Relaxed structures: PbO on PdS2

In the stack, the two sheets are strained by up to about 3% to share a cell.

The stack (O20Pb20Pd10S20), relaxed in r2SCAN+rVV10:
70
Lattice="12.3013 0 0 0.1047 12.3791 0 0 0 21.0941" pbc="T T F"
S 5.9 0.822 6.99
S 5.762 4.018 6.964
S 0.842 6.463 7.003
S 3.517 8.252 6.978
S 10.907 10.722 7.041
S 3.353 11.437 7.027
S 10.651 1.517 7.056
S 1.014 3.256 7.067
S 8.423 5.767 7.057
S 8.235 8.952 7.077
Pd 7.394 2.483 7.629
Pd 2.499 4.94 7.635
Pd 1.305 8.652 7.617
Pd 3.703 1.24 7.679
Pd 11.104 3.703 7.675
Pd 6.205 6.191 7.655
Pd 9.901 7.431 7.684
Pd 4.997 9.906 7.669
Pd 8.698 11.143 7.681
Pd 0.105 12.373 7.693
S 4.195 3.441 8.237
S 3.975 6.619 8.204
S 1.763 10.827 8.24
S 9.041 0.955 8.274
S 1.491 1.659 8.343
S 8.891 4.129 8.271
S 11.567 5.905 8.263
S 6.65 8.374 8.324
S 11.407 9.098 8.267
S 6.479 11.6 8.261
Pb 10.796 0.784 11.637
Pb 7.081 2.023 11.614
Pb 8.346 5.766 11.641
Pb 1.003 8.206 11.619
Pb 9.592 9.463 11.634
Pb 3.379 3.263 11.686
Pb 12.041 4.476 11.654
Pb 4.698 6.986 11.693
Pb 5.925 10.665 11.681
Pb 2.273 11.962 11.672
O 6.462 0.172 12.843
O 8.93 1.409 12.839
O 7.717 3.88 12.822
O 0.366 6.358 12.84
O 11.457 8.832 12.836
O 1.624 10.071 12.827
O 0.32 0.168 12.906
O 2.782 1.421 12.928
O 5.253 2.64 12.867
O 11.398 2.631 12.88
O 1.554 3.884 12.939
O 4.04 5.121 12.887
O 10.189 5.123 12.867
O 6.531 6.357 12.931
O 2.83 7.603 12.886
O 8.988 7.613 12.868
O 5.305 8.829 12.936
O 7.772 10.076 12.912
O 4.094 11.314 12.919
O 10.248 11.313 12.851
Pb 4.644 0.795 14.114
Pb 0.923 2.02 14.141
Pb 9.546 3.261 14.077
Pb 5.894 4.483 14.1
Pb 2.192 5.755 14.111
Pb 10.832 6.984 14.078
Pb 7.166 8.218 14.138
Pb 3.437 9.455 14.116
Pb 12.086 10.674 14.08
Pb 8.411 11.948 14.086
